Relaxed surfaces of TiTa2C2 (C2/c)

Miller indices refer to the conventional cell with roughly a = 5.4 Å, b = 9.4 Å, c = 5.4 Å, beta = 109.1°. A slab's termination, or an adsorbate's site, needn't be the most stable one. Unless it was free, the lattice is the bulk crystal's, which may come from another functional.

A (10-1) slab (16 C, 16 Ta and 8 Ti atoms), relaxed in RPBE:
40
Lattice="6.2461 0 0 0 9.4205 0 0 0 21.5576" pbc="T T F"
C 2.34 5.489 7.377
C 5.465 5.481 7.364
C 2.342 8.649 7.364
C 5.463 8.642 7.377
Ti 0.771 0.621 7.578
Ta 3.912 0.608 7.567
Ta 0.789 4.102 7.567
Ti 3.894 4.089 7.578
Ta 3.904 7.046 7.684
Ta 0.781 7.085 7.684
C 0.77 0.777 9.661
C 3.906 0.771 9.68
Ta 5.461 2.336 9.659
Ta 2.338 2.374 9.659
C 0.783 3.939 9.68
C 3.893 3.933 9.661
Ti 2.346 5.398 9.724
Ta 5.452 5.41 9.705
Ta 2.329 8.721 9.705
Ti 5.469 8.732 9.724
Ti 3.889 0.688 11.833
Ti 0.766 4.022 11.833
Ta 0.782 0.7 11.852
Ta 3.905 4.01 11.852
C 2.329 5.482 11.878
C 5.465 5.488 11.896
Ta 0.774 7.047 11.898
Ta 3.897 7.084 11.898
C 2.342 8.643 11.896
C 5.452 8.649 11.878
Ta 2.33 2.336 13.873
Ta 5.453 2.374 13.873
Ta 2.323 5.318 13.99
Ti 5.463 5.332 13.979
Ti 2.34 8.799 13.979
Ta 5.446 8.813 13.99
C 0.77 0.771 14.193
C 3.894 0.779 14.181
C 0.771 3.931 14.181
C 3.893 3.939 14.193

A (10-1) slab with CO added as an adsorbate (17 C, 1 O, 16 Ta and 8 Ti atoms), relaxed in RPBE with the first 20 atoms held:
42
Lattice="6.2461 0 0 0 9.4205 0 0 0 21.5576" pbc="T T F"
C 2.34 5.489 6.127
C 5.465 5.481 6.114
C 2.342 8.649 6.114
C 5.463 8.642 6.127
Ti 0.771 0.621 6.328
Ta 3.912 0.608 6.317
Ta 0.789 4.102 6.317
Ti 3.894 4.089 6.328
Ta 3.904 7.046 6.434
Ta 0.781 7.085 6.434
C 0.77 0.777 8.411
C 3.906 0.771 8.43
Ta 5.461 2.336 8.409
Ta 2.338 2.374 8.409
C 0.783 3.939 8.43
C 3.893 3.933 8.411
Ti 2.346 5.398 8.474
Ta 5.452 5.41 8.455
Ta 2.329 8.721 8.455
Ti 5.469 8.732 8.474
Ta 0.777 0.687 10.591
Ti 3.889 0.673 10.596
Ti 0.762 4.031 10.577
Ta 3.907 4.027 10.61
C 2.318 5.485 10.63
Ta 3.891 7.085 10.642
C 2.335 8.633 10.647
C 5.447 8.651 10.648
C 5.465 5.491 10.662
Ta 0.756 7.049 10.715
Ta 2.358 2.334 12.585
Ta 5.451 2.371 12.584
Ta 2.297 5.334 12.734
Ti 2.307 8.772 12.73
Ti 5.514 5.379 12.786
Ta 5.492 8.762 12.79
C 0.772 0.789 12.893
C 3.91 0.765 12.932
C 0.78 3.905 12.876
C 3.921 3.937 12.951
C 0.891 7.047 13.061
O 5.951 7.057 13.954

A (10-1) slab (20 C, 20 Ta and 10 Ti atoms), relaxed in r2SCAN:
50
Lattice="6.1849 0 0 0 9.3344 0 0 0 23.7125" pbc="T T F"
C 0.766 0.749 7.36
C 3.858 0.755 7.374
C 0.765 3.912 7.374
C 3.859 3.918 7.36
Ti 2.305 5.302 7.582
Ta 5.412 5.287 7.572
Ta 2.32 8.715 7.572
Ti 5.398 8.699 7.582
Ta 5.406 2.316 7.654
Ta 2.314 2.351 7.654
Ta 0.755 0.702 9.682
Ti 3.862 0.694 9.694
Ti 0.77 3.973 9.694
Ta 3.847 3.965 9.682
C 2.302 5.43 9.663
C 5.409 5.425 9.684
Ta 0.763 6.982 9.69
Ta 3.856 7.019 9.69
C 2.316 8.577 9.684
C 5.395 8.572 9.663
C 3.846 0.778 11.841
C 0.754 3.889 11.841
C 0.766 0.778 11.872
Ta 2.306 2.314 11.856
Ta 5.399 2.353 11.856
C 3.859 3.889 11.872
Ta 2.306 5.331 11.856
Ti 5.399 5.318 11.856
Ti 2.306 8.683 11.856
Ta 5.399 8.671 11.856
Ti 0.751 0.694 14.018
Ta 3.858 0.702 14.03
Ta 0.765 3.965 14.03
Ti 3.843 3.973 14.018
C 2.31 5.43 14.049
C 5.389 5.425 14.029
Ta 0.757 7.019 14.023
Ta 3.849 6.982 14.023
C 2.296 8.577 14.029
C 5.403 8.572 14.049
Ta 5.391 2.316 16.058
Ta 2.299 2.351 16.058
Ti 2.307 5.302 16.13
Ta 5.386 5.287 16.141
Ta 2.293 8.715 16.141
Ti 5.4 8.699 16.13
C 0.755 0.755 16.338
C 3.848 3.912 16.338
C 3.847 0.749 16.352
C 0.754 3.918 16.352

A (10-1) slab with Ta2Ti beyond the crystal's formula (38 C, 40 Ta and 20 Ti atoms), relaxed in r2SCAN:
98
Lattice="9.3344 0 0 0 12.3699 0 0 0 23.7125" pbc="T T F"
C 0.742 5.429 7.342
C 0.768 2.309 7.37
C 3.92 2.319 7.368
C 3.918 5.423 7.358
C 3.927 8.521 7.375
C 0.78 8.555 7.367
C 3.887 11.613 7.422
Ta 5.325 0.76 7.591
Ti 8.592 0.819 7.639
Ta 2.344 3.891 7.63
Ti 5.296 3.872 7.577
Ta 8.723 3.855 7.564
Ta 2.31 6.961 7.627
Ta 5.283 6.961 7.573
Ti 8.713 7.016 7.579
Ti 5.343 10.087 7.609
Ta 8.666 10.065 7.648
Ta 2.373 0.852 7.751
Ta 2.409 10.007 7.764
Ta 0.69 11.609 9.636
C 5.431 0.785 9.708
C 8.56 0.805 9.685
Ti 0.677 2.334 9.693
Ta 3.955 2.335 9.678
Ta 7.009 2.341 9.732
C 5.426 3.891 9.655
C 8.572 3.882 9.682
Ta 0.707 5.433 9.668
Ti 3.964 5.417 9.679
Ta 6.98 5.425 9.694
C 5.424 6.956 9.681
C 8.57 6.97 9.667
Ti 0.68 8.504 9.701
Ta 3.956 8.524 9.68
Ta 7.011 8.507 9.729
C 8.555 10.042 9.729
C 5.436 10.067 9.689
Ti 3.998 11.609 9.715
Ta 6.987 11.612 9.73
Ta 8.688 0.787 11.846
C 0.78 2.343 11.836
Ta 5.321 3.885 11.849
C 3.886 5.432 11.84
C 0.78 8.52 11.842
Ti 8.696 10.064 11.848
C 0.789 11.605 11.848
Ta 2.351 0.798 11.857
Ti 5.305 0.785 11.865
C 3.888 2.329 11.87
Ta 2.314 3.891 11.855
Ti 8.691 3.884 11.859
C 0.781 5.418 11.873
Ta 2.353 6.958 11.858
Ti 5.311 6.966 11.854
Ta 8.681 6.964 11.864
C 3.887 8.506 11.876
Ta 2.316 10.051 11.855
Ta 5.314 10.063 11.866
C 3.878 11.614 11.864
C 5.446 0.807 13.984
C 8.566 0.783 14.023
Ta 0.711 2.325 14.032
Ti 3.987 2.345 14.012
Ta 6.991 2.342 13.983
C 5.431 3.88 14.046
C 8.578 3.893 14.031
Ti 0.703 5.433 14.033
Ta 3.96 5.417 14.045
Ta 7.022 5.425 14.019
C 5.43 6.967 14.03
Ta 0.712 8.514 14.034
Ti 3.99 8.515 14.02
Ta 6.993 8.508 13.981
C 5.441 10.044 14.027
C 8.57 10.065 14.005
Ti 0.669 11.61 13.997
Ta 7.015 11.608 13.983
C 8.575 6.959 14.057
Ta 3.977 11.61 14.076
Ta 2.258 0.842 15.949
Ta 2.294 9.998 15.961
Ta 5.335 0.785 16.064
Ti 8.658 0.762 16.104
Ti 5.289 3.834 16.133
Ta 2.358 3.888 16.085
Ta 8.718 3.889 16.14
Ta 2.324 6.959 16.082
Ta 5.279 6.995 16.149
Ti 8.706 6.977 16.135
Ti 5.409 10.03 16.073
Ta 8.677 10.09 16.121
C 0.741 2.329 16.338
C 3.887 2.295 16.345
C 0.747 8.53 16.344
C 3.899 8.54 16.343
C 0.78 11.607 16.291
C 0.749 5.426 16.355
C 3.925 5.421 16.371

A (10-1) slab with Ti2 beyond the crystal's formula (40 C, 40 Ta and 22 Ti atoms), relaxed in r2SCAN:
102
Lattice="9.3344 0 0 0 12.3699 0 0 0 28.0722" pbc="T T F"
Ti 2.319 2.336 7.931
C 0.781 2.339 9.496
C 3.878 2.335 9.496
C 0.753 5.469 9.602
C 3.919 5.465 9.588
C 0.743 8.524 9.567
C 3.916 8.52 9.588
C 0.755 11.579 9.606
C 3.922 11.575 9.587
Ta 8.72 0.761 9.742
Ta 5.277 3.892 9.742
Ti 5.296 0.781 9.753
Ti 8.7 3.912 9.752
Ti 5.314 6.992 9.77
Ta 8.698 6.984 9.759
Ta 5.304 10.044 9.76
Ti 8.688 10.065 9.769
Ta 2.354 0.714 9.891
Ta 2.312 3.958 9.89
Ta 2.349 7.005 9.915
Ta 2.319 10.035 9.917
C 5.435 0.804 11.837
Ta 0.685 2.348 11.848
Ta 6.981 2.34 11.837
C 8.566 3.893 11.834
C 8.559 10.08 11.848
C 8.573 0.788 11.854
Ti 3.987 2.332 11.869
C 5.426 3.875 11.855
Ti 0.664 5.438 11.902
Ta 3.992 5.448 11.894
Ta 7.016 5.425 11.865
C 5.443 6.984 11.85
C 8.561 6.969 11.87
Ta 0.682 8.532 11.882
Ti 3.995 8.518 11.896
Ta 6.983 8.524 11.874
C 5.442 10.064 11.873
Ti 0.666 11.601 11.902
Ta 3.998 11.614 11.894
Ta 7.022 11.624 11.864
Ta 2.316 0.796 14.035
Ta 5.346 0.807 14.039
Ti 8.671 0.805 14.033
C 0.778 2.338 14.045
C 3.889 2.348 14.028
Ta 2.351 3.89 14.037
Ti 5.331 3.881 14.039
Ta 8.656 3.879 14.033
C 0.764 5.437 14.016
Ta 2.313 6.977 14.038
Ta 5.347 6.985 14.038
Ti 8.663 6.985 14.034
C 3.894 8.534 14.018
Ta 2.354 10.079 14.034
Ti 5.339 10.07 14.038
Ta 8.654 10.07 14.034
C 0.766 11.63 14.016
C 3.901 5.425 14.056
C 0.773 8.521 14.054
C 3.903 11.619 14.056
C 5.436 0.793 16.238
C 8.575 0.811 16.218
Ta 3.982 2.338 16.225
Ta 7.021 2.346 16.235
Ti 0.681 2.353 16.203
C 5.429 3.898 16.218
C 8.567 3.882 16.235
Ta 0.669 5.442 16.178
Ta 6.98 5.431 16.208
Ti 4.001 5.454 16.17
C 5.443 6.975 16.224
C 8.56 6.992 16.2
Ti 0.672 8.537 16.176
Ta 3.985 8.524 16.19
Ta 7.018 8.531 16.198
C 5.44 10.086 16.202
C 8.559 10.071 16.222
Ta 0.675 11.607 16.178
Ti 4.003 11.618 16.17
Ta 6.985 11.63 16.207
Ta 2.355 0.728 18.182
Ta 2.313 3.972 18.181
Ta 2.348 7.02 18.155
Ta 2.318 10.05 18.157
Ti 5.301 0.774 18.32
Ta 8.724 0.793 18.33
Ta 5.282 3.925 18.33
Ti 8.706 3.905 18.319
Ti 5.313 6.991 18.303
Ta 8.698 7.011 18.313
Ta 5.304 10.072 18.314
Ti 8.687 10.064 18.302
C 0.746 5.48 18.485
C 3.912 5.477 18.466
C 0.751 8.535 18.485
C 3.924 8.531 18.505
C 0.748 11.59 18.484
C 3.915 11.587 18.47
C 3.886 2.347 18.576
C 0.79 2.351 18.576
Ti 2.348 2.349 20.141
